Relaxed structures from a DFT study of CH3I adsorbed on Mo/N-terminated β-Mo2N(001)

They can include metastable forms and reference structures, such as a clean host or a free molecule. Learned potentials proposed many of the starting structures, and made any amorphous part.

A slab (CH3IMo72N36), relaxed in rev-vdW-DF2 with the first 72 atoms held:
113
Lattice="12.0037 0 0 -3.0009 9.0027 0 0 0 27.5" pbc="T T F"
Mo 1.511 1.5 6
Mo 7.512 1.5 6
Mo -1.49 4.501 6
Mo 4.511 4.501 6
Mo 1.51 7.502 6
Mo 7.512 7.502 6
N 0.01 0 6.094
N 6.012 0 6.094
N 3.011 3.001 6.094
N 9.013 3.001 6.094
N 0.01 6.002 6.094
N 6.012 6.002 6.094
Mo 4.511 1.5 6.189
Mo 10.513 1.5 6.189
Mo 1.511 4.501 6.189
Mo 7.512 4.501 6.189
Mo -1.49 7.502 6.189
Mo 4.511 7.502 6.189
Mo 3.011 0 7.997
Mo 9.013 0 7.997
Mo 0.01 3.001 7.997
Mo 6.012 3.001 7.997
Mo 3.011 6.002 7.997
Mo 9.013 6.002 7.997
N 1.511 1.5 8.091
N 7.512 1.5 8.091
N -1.49 4.501 8.091
N 4.511 4.501 8.091
N 1.51 7.502 8.091
N 7.512 7.502 8.091
Mo 0.01 0 8.185
Mo 6.012 0 8.185
Mo 3.011 3.001 8.185
Mo 9.013 3.001 8.185
Mo 0.01 6.002 8.185
Mo 6.012 6.002 8.185
Mo 4.511 1.5 9.993
Mo 10.513 1.5 9.993
Mo 1.511 4.501 9.993
Mo 7.512 4.501 9.993
Mo -1.49 7.502 9.993
Mo 4.511 7.502 9.993
N 3.011 0 10.088
N 9.013 0 10.088
N 0.01 3.001 10.088
N 6.012 3.001 10.088
N 3.011 6.002 10.088
N 9.013 6.002 10.088
Mo 1.511 1.5 10.182
Mo 7.512 1.5 10.182
Mo -1.49 4.501 10.182
Mo 4.511 4.501 10.182
Mo 1.51 7.502 10.182
Mo 7.512 7.502 10.182
Mo 0.01 0 11.99
Mo 6.012 0 11.99
Mo 3.011 3.001 11.99
Mo 9.013 3.001 11.99
Mo 0.01 6.002 11.99
Mo 6.012 6.002 11.99
N 4.511 1.5 12.084
N 10.513 1.5 12.084
N 1.511 4.501 12.084
N 7.512 4.501 12.084
N -1.49 7.502 12.084
N 4.511 7.502 12.084
Mo 3.011 0 12.178
Mo 9.013 0 12.178
Mo 0.01 3.001 12.178
Mo 6.012 3.001 12.178
Mo 3.011 6.002 12.178
Mo 9.013 6.002 12.178
N -2.99 9.002 14.036
N 6.011 0.002 14.065
N 3.009 2.999 14.066
N 9.008 3.001 14.063
N 0.01 6.002 14.063
N 6.002 6.005 14.055
Mo 7.508 7.511 14.119
Mo 1.5 1.487 14.164
Mo 7.519 1.495 14.171
Mo 10.516 1.507 14.245
Mo -1.49 4.5 14.156
Mo 4.507 4.508 14.165
Mo 1.511 7.501 14.167
Mo 4.505 1.501 14.268
Mo 1.517 4.508 14.265
Mo 7.518 4.512 14.261
Mo -1.495 7.511 14.267
Mo 4.496 7.495 14.264
Mo 3.018 0.004 15.991
Mo 9.05 0.029 16.011
Mo 0.009 3.005 15.985
Mo 6.016 3.006 15.984
Mo 3.01 6.009 15.983
Mo 9.016 5.99 15.981
Mo 11.97 0.053 16.083
Mo 3.019 3.014 16.064
Mo 9.024 3.011 16.062
Mo 0.003 6.019 16.058
Mo 5.988 5.959 16.053
Mo 2.989 8.999 16.061
N 7.517 7.449 16.218
N 1.535 1.501 16.308
N 7.485 1.512 16.311
N -1.475 4.506 16.32
N 4.494 4.498 16.348
N 1.508 7.496 16.341
I 10.454 0.833 18.405
H 7.521 7.232 19.351
C 7.468 8.139 19.96
H 6.534 8.227 20.52
H 8.36 8.297 20.573

A slab (CH3IMo72N36), relaxed in rev-vdW-DF2 with the first 72 atoms held:
113
Lattice="12.0037 0 0 -3.0009 9.0027 0 0 0 27.5" pbc="T T F"
Mo 1.511 1.5 6
Mo 7.512 1.5 6
Mo -1.49 4.501 6
Mo 4.511 4.501 6
Mo 1.51 7.502 6
Mo 7.512 7.502 6
N 0.01 0 6.094
N 6.012 0 6.094
N 3.011 3.001 6.094
N 9.013 3.001 6.094
N 0.01 6.002 6.094
N 6.012 6.002 6.094
Mo 4.511 1.5 6.189
Mo 10.513 1.5 6.189
Mo 1.511 4.501 6.189
Mo 7.512 4.501 6.189
Mo -1.49 7.502 6.189
Mo 4.511 7.502 6.189
Mo 3.011 0 7.997
Mo 9.013 0 7.997
Mo 0.01 3.001 7.997
Mo 6.012 3.001 7.997
Mo 3.011 6.002 7.997
Mo 9.013 6.002 7.997
N 1.511 1.5 8.091
N 7.512 1.5 8.091
N -1.49 4.501 8.091
N 4.511 4.501 8.091
N 1.51 7.502 8.091
N 7.512 7.502 8.091
Mo 0.01 0 8.185
Mo 6.012 0 8.185
Mo 3.011 3.001 8.185
Mo 9.013 3.001 8.185
Mo 0.01 6.002 8.185
Mo 6.012 6.002 8.185
Mo 4.511 1.5 9.993
Mo 10.513 1.5 9.993
Mo 1.511 4.501 9.993
Mo 7.512 4.501 9.993
Mo -1.49 7.502 9.993
Mo 4.511 7.502 9.993
N 3.011 0 10.088
N 9.013 0 10.088
N 0.01 3.001 10.088
N 6.012 3.001 10.088
N 3.011 6.002 10.088
N 9.013 6.002 10.088
Mo 1.511 1.5 10.182
Mo 7.512 1.5 10.182
Mo -1.49 4.501 10.182
Mo 4.511 4.501 10.182
Mo 1.51 7.502 10.182
Mo 7.512 7.502 10.182
Mo 0.01 0 11.99
Mo 6.012 0 11.99
Mo 3.011 3.001 11.99
Mo 9.013 3.001 11.99
Mo 0.01 6.002 11.99
Mo 6.012 6.002 11.99
N 4.511 1.5 12.084
N 10.513 1.5 12.084
N 1.511 4.501 12.084
N 7.512 4.501 12.084
N -1.49 7.502 12.084
N 4.511 7.502 12.084
Mo 3.011 0 12.178
Mo 9.013 0 12.178
Mo 0.01 3.001 12.178
Mo 6.012 3.001 12.178
Mo 3.011 6.002 12.178
Mo 9.013 6.002 12.178
N 6.01 6.003 14.036
N 6.013 0.003 14.066
N 3.011 2.995 14.056
N 9.013 2.997 14.064
Mo 4.521 4.499 14.119
N 0.011 6 14.062
N -2.988 8.999 14.066
Mo 1.514 1.5 14.168
Mo 7.508 1.504 14.172
Mo -1.492 4.5 14.16
Mo 7.522 4.506 14.246
Mo 1.506 7.51 14.163
Mo 7.5 7.488 14.162
Mo 4.5 1.489 14.264
Mo 10.511 1.488 14.263
Mo 1.518 4.506 14.261
Mo -1.483 7.503 14.264
Mo 4.527 7.505 14.271
Mo 3.013 0 15.981
Mo 9.022 0.008 15.997
Mo 0.01 3.003 15.98
Mo 6.04 3.041 16.01
Mo 3.001 6.011 15.978
Mo 9.025 5.997 15.988
Mo 0.02 0.01 16.062
Mo 2.973 2.971 16.055
Mo 9.017 3.009 16.062
Mo 0.03 5.994 16.059
Mo 6.065 5.958 16.084
Mo 3.01 8.978 16.06
N 4.454 4.511 16.218
N 7.516 1.477 16.315
N -1.474 4.5 16.32
N 1.497 7.51 16.339
N 7.523 7.518 16.305
N 1.5 1.488 16.35
I 6.846 4.442 18.405
H 4.248 4.503 19.374
C 5.162 4.458 19.974
H 5.26 3.526 20.538
H 5.322 5.353 20.581

A slab (CH3IMo72N36), relaxed in rev-vdW-DF2 with the first 72 atoms held:
113
Lattice="12.0037 0 0 -3.0009 9.0027 0 0 0 27.5" pbc="T T F"
Mo 1.511 1.5 6
Mo 7.512 1.5 6
Mo -1.49 4.501 6
Mo 4.511 4.501 6
Mo 1.51 7.502 6
Mo 7.512 7.502 6
N 0.01 0 6.094
N 6.012 0 6.094
N 3.011 3.001 6.094
N 9.013 3.001 6.094
N 0.01 6.002 6.094
N 6.012 6.002 6.094
Mo 4.511 1.5 6.189
Mo 10.513 1.5 6.189
Mo 1.511 4.501 6.189
Mo 7.512 4.501 6.189
Mo -1.49 7.502 6.189
Mo 4.511 7.502 6.189
Mo 3.011 0 7.997
Mo 9.013 0 7.997
Mo 0.01 3.001 7.997
Mo 6.012 3.001 7.997
Mo 3.011 6.002 7.997
Mo 9.013 6.002 7.997
N 1.511 1.5 8.091
N 7.512 1.5 8.091
N -1.49 4.501 8.091
N 4.511 4.501 8.091
N 1.51 7.502 8.091
N 7.512 7.502 8.091
Mo 0.01 0 8.185
Mo 6.012 0 8.185
Mo 3.011 3.001 8.185
Mo 9.013 3.001 8.185
Mo 0.01 6.002 8.185
Mo 6.012 6.002 8.185
Mo 4.511 1.5 9.993
Mo 10.513 1.5 9.993
Mo 1.511 4.501 9.993
Mo 7.512 4.501 9.993
Mo -1.49 7.502 9.993
Mo 4.511 7.502 9.993
N 3.011 0 10.088
N 9.013 0 10.088
N 0.01 3.001 10.088
N 6.012 3.001 10.088
N 3.011 6.002 10.088
N 9.013 6.002 10.088
Mo 1.511 1.5 10.182
Mo 7.512 1.5 10.182
Mo -1.49 4.501 10.182
Mo 4.511 4.501 10.182
Mo 1.51 7.502 10.182
Mo 7.512 7.502 10.182
Mo 0.01 0 11.99
Mo 6.012 0 11.99
Mo 3.011 3.001 11.99
Mo 9.013 3.001 11.99
Mo 0.01 6.002 11.99
Mo 6.012 6.002 11.99
N 4.511 1.5 12.084
N 10.513 1.5 12.084
N 1.511 4.501 12.084
N 7.512 4.501 12.084
N -1.49 7.502 12.084
N 4.511 7.502 12.084
Mo 3.011 0 12.178
Mo 9.013 0 12.178
Mo 0.01 3.001 12.178
Mo 6.012 3.001 12.178
Mo 3.011 6.002 12.178
Mo 9.013 6.002 12.178
N 3.01 3.002 14.036
N 0.012 0.002 14.067
N 6.017 0 14.063
N 9.014 2.998 14.065
Mo 4.516 4.492 14.119
N 0.01 6.002 14.063
N 6.022 5.998 14.056
Mo 1.522 1.513 14.164
Mo 4.509 1.494 14.245
Mo 7.506 1.505 14.171
Mo -1.491 4.502 14.167
Mo 1.51 7.503 14.156
Mo 7.517 7.496 14.165
Mo 10.52 1.5 14.268
Mo 1.515 4.492 14.267
Mo 7.527 4.509 14.264
Mo -1.497 7.495 14.265
Mo 4.506 7.491 14.261
Mo 0.003 2.997 15.991
Mo 5.975 2.972 16.011
Mo 3.008 6.013 15.981
Mo 9.014 5.995 15.982
Mo 0.011 8.998 15.985
Mo 6.008 8.997 15.984
Mo 3.054 2.948 16.083
Mo 9.034 3.005 16.061
Mo 0.017 5.985 16.058
Mo 6.036 6.045 16.053
Mo 2.999 8.992 16.062
Mo 9.004 8.99 16.064
N 4.506 4.555 16.218
N 1.486 1.5 16.308
N 7.54 1.489 16.311
N -1.487 4.508 16.341
N 1.495 7.497 16.32
N 7.53 7.505 16.348
I 4.57 2.168 18.405
H 4.485 4.773 19.344
C 4.554 3.868 19.955
H 5.496 3.791 20.505
H 3.672 3.703 20.579

A slab (CH3IMo72N36), relaxed in rev-vdW-DF2 with the first 72 atoms held:
113
Lattice="12.0037 0 0 -3.0009 9.0027 0 0 0 27.5" pbc="T T F"
Mo 1.511 1.5 6
Mo 7.512 1.5 6
Mo -1.49 4.501 6
Mo 4.511 4.501 6
Mo 1.51 7.502 6
Mo 7.512 7.502 6
N 0.01 0 6.094
N 6.012 0 6.094
N 3.011 3.001 6.094
N 9.013 3.001 6.094
N 0.01 6.002 6.094
N 6.012 6.002 6.094
Mo 4.511 1.5 6.189
Mo 10.513 1.5 6.189
Mo 1.511 4.501 6.189
Mo 7.512 4.501 6.189
Mo -1.49 7.502 6.189
Mo 4.511 7.502 6.189
Mo 3.011 0 7.997
Mo 9.013 0 7.997
Mo 0.01 3.001 7.997
Mo 6.012 3.001 7.997
Mo 3.011 6.002 7.997
Mo 9.013 6.002 7.997
N 1.511 1.5 8.091
N 7.512 1.5 8.091
N -1.49 4.501 8.091
N 4.511 4.501 8.091
N 1.51 7.502 8.091
N 7.512 7.502 8.091
Mo 0.01 0 8.185
Mo 6.012 0 8.185
Mo 3.011 3.001 8.185
Mo 9.013 3.001 8.185
Mo 0.01 6.002 8.185
Mo 6.012 6.002 8.185
Mo 4.511 1.5 9.993
Mo 10.513 1.5 9.993
Mo 1.511 4.501 9.993
Mo 7.512 4.501 9.993
Mo -1.49 7.502 9.993
Mo 4.511 7.502 9.993
N 3.011 0 10.088
N 9.013 0 10.088
N 0.01 3.001 10.088
N 6.012 3.001 10.088
N 3.011 6.002 10.088
N 9.013 6.002 10.088
Mo 1.511 1.5 10.182
Mo 7.512 1.5 10.182
Mo -1.49 4.501 10.182
Mo 4.511 4.501 10.182
Mo 1.51 7.502 10.182
Mo 7.512 7.502 10.182
Mo 0.01 0 11.99
Mo 6.012 0 11.99
Mo 3.011 3.001 11.99
Mo 9.013 3.001 11.99
Mo 0.01 6.002 11.99
Mo 6.012 6.002 11.99
N 4.511 1.5 12.084
N 10.513 1.5 12.084
N 1.511 4.501 12.084
N 7.512 4.501 12.084
N -1.49 7.502 12.084
N 4.511 7.502 12.084
Mo 3.011 0 12.178
Mo 9.013 0 12.178
Mo 0.01 3.001 12.178
Mo 6.012 3.001 12.178
Mo 3.011 6.002 12.178
Mo 9.013 6.002 12.178
N 9.012 3.002 14.036
N 0.014 0 14.063
N 6.013 0.002 14.066
N 3.012 2.999 14.065
Mo -1.485 4.493 14.119
N 0.02 5.999 14.056
N 6.011 6.002 14.063
Mo 1.505 1.505 14.171
Mo 7.523 1.514 14.164
Mo 10.51 1.494 14.245
Mo 4.511 4.502 14.167
Mo 1.515 7.496 14.165
Mo 7.512 7.504 14.156
Mo 4.517 1.499 14.268
Mo 1.526 4.509 14.264
Mo 7.517 4.492 14.267
Mo -1.496 7.492 14.261
Mo 4.505 7.495 14.265
Mo -0.027 2.972 16.01
Mo 6.005 2.998 15.99
Mo 3.011 5.995 15.983
Mo 9.009 6.013 15.981
Mo 0.006 8.997 15.984
Mo 6.013 8.999 15.985
Mo 9.056 2.949 16.083
Mo 3.033 3.004 16.061
Mo 0.034 6.045 16.053
Mo 6.019 5.985 16.058
Mo 3.003 8.99 16.064
Mo 9.001 8.992 16.062
N -1.496 4.555 16.218
N 1.537 1.489 16.311
N 7.488 1.5 16.308
N 4.514 4.508 16.341
N 1.528 7.506 16.348
N 7.497 7.498 16.32
I 10.573 2.17 18.407
H -1.487 4.772 19.351
C 10.549 3.866 19.963
H -0.53 3.767 20.539
H 9.645 3.718 20.561
